Relaxed structures: TiNiAg

In TiNiAg, every Ni atom was replaced by Co, Cu or Pt. Each began in the structure of TiNiAg, and the atoms and the lattice relaxed within its symmetry.

TiNiAg (I4mm), relaxed in SCAN+rVV10 (VASP):
{"group": "I4mm", "cell": {"a": 3.154, "c": 8.569}, "sites": [["Ag", "2a", 0, 0, 0.312], ["Ni", "2a", 0, 0, 0.632], ["Ti", "2a", 0, 0, 0.0004]]}

TiNiAg (I4mm), relaxed in HSE12s (our DFT code):
{"group": "I4mm", "cell": {"a": 3.155, "c": 8.712}, "sites": [["Ag", "2a", 0, 0, 0.3118], ["Ni", "2a", 0, 0, 0.6296], ["Ti", "2a", 0, 0, 0.003]]}

TiCoAg (I4mm), relaxed in PBEsol (our DFT code):
{"group": "I4mm", "cell": {"a": 3.047, "c": 9.117}, "sites": [["Ag", "2a", 0, 0, 0.3119], ["Co", "2a", 0, 0, 0.6255], ["Ti", "2a", 0, 0, 0.007]]}

TiCoAg (I4mm), relaxed in SCAN+rVV10 (VASP):
{"group": "I4mm", "cell": {"a": 3.048, "c": 9.134}, "sites": [["Ag", "2a", 0, 0, 0.3119], ["Co", "2a", 0, 0, 0.6258], ["Ti", "2a", 0, 0, 0.0067]]}

TiCoAg (I4mm), relaxed in HSE06 (our DFT code):
{"group": "I4mm", "cell": {"a": 3.06, "c": 9.22}, "sites": [["Ag", "2a", 0, 0, 0.3124], ["Co", "2a", 0, 0, 0.6236], ["Ti", "2a", 0, 0, 0.0084]]}

TiCoAg (I4mm), relaxed in HSE12s (our DFT code):
{"group": "I4mm", "cell": {"a": 3.08, "c": 9.112}, "sites": [["Ag", "2a", 0, 0, 0.3126], ["Co", "2a", 0, 0, 0.625], ["Ti", "2a", 0, 0, 0.0069]]}

TiCuAg (I4mm), spin-polarized, relaxed in SCAN+rVV10 (VASP):
{"group": "I4mm", "cell": {"a": 3.224, "c": 8.502}, "sites": [["Ag", "2a", 0, 0, 0.3086], ["Cu", "2a", 0, 0, 0.6459], ["Ti", "2a", 0, 0, 0.9898]]}

TiCuAg (I4mm), spin-polarized, relaxed in HSE12s (our DFT code):
{"group": "I4mm", "cell": {"a": 3.282, "c": 8.766}, "sites": [["Ag", "2a", 0, 0, 0.3083], ["Cu", "2a", 0, 0, 0.648], ["Ti", "2a", 0, 0, 0.9882]]}

TiPtAg (I4mm), relaxed in SCAN+rVV10 (VASP):
{"group": "I4mm", "cell": {"a": 3.317, "c": 8.589}, "sites": [["Ag", "2a", 0, 0, 0.315], ["Pt", "2a", 0, 0, 0.6343], ["Ti", "2a", 0, 0, 0.9951]]}

TiPtAg (I4mm), relaxed in HSE06 (our DFT code):
{"group": "I4mm", "cell": {"a": 3.326, "c": 8.734}, "sites": [["Ag", "2a", 0, 0, 0.3152], ["Pt", "2a", 0, 0, 0.6331], ["Ti", "2a", 0, 0, 0.9961]]}

TiPtAg (I4mm), relaxed in HSE12s (our DFT code):
{"group": "I4mm", "cell": {"a": 3.319, "c": 8.755}, "sites": [["Ag", "2a", 0, 0, 0.3152], ["Pt", "2a", 0, 0, 0.6326], ["Ti", "2a", 0, 0, 0.9966]]}

TiPtAg (I4mm), held on the lattice of TiNiAg, relaxed in r2SCAN (our DFT code):
{"group": "I4mm", "cell": {"a": 3.17, "c": 8.652}, "sites": [["Ag", "2a", 0, 0, 0.3169], ["Pt", "2a", 0, 0, 0.6355], ["Ti", "2a", 0, 0, 0.992]]}

TiPtAg (I4mm), held on the lattice of TiNiAg, relaxed in PBEsol (our DFT code):
{"group": "I4mm", "cell": {"a": 3.157, "c": 8.545}, "sites": [["Ag", "2a", 0, 0, 0.3169], ["Pt", "2a", 0, 0, 0.6364], ["Ti", "2a", 0, 0, 0.9911]]}

TiPtAg (I4mm), held on the lattice of TiNiAg, relaxed in SCAN+rVV10 (VASP):
{"group": "I4mm", "cell": {"a": 3.154, "c": 8.568}, "sites": [["Ag", "2a", 0, 0, 0.3165], ["Pt", "2a", 0, 0, 0.6357], ["Ti", "2a", 0, 0, 0.9922]]}

TiPtAg (I4mm), held on the lattice of TiNiAg, relaxed in HSE06 (our DFT code):
{"group": "I4mm", "cell": {"a": 3.163, "c": 8.69}, "sites": [["Ag", "2a", 0, 0, 0.317], ["Pt", "2a", 0, 0, 0.6345], ["Ti", "2a", 0, 0, 0.9929]]}

TiPtAg (I4mm), held on the lattice of TiNiAg, relaxed in HSE12s (our DFT code):
{"group": "I4mm", "cell": {"a": 3.155, "c": 8.711}, "sites": [["Ag", "2a", 0, 0, 0.3169], ["Pt", "2a", 0, 0, 0.6342], ["Ti", "2a", 0, 0, 0.9932]]}
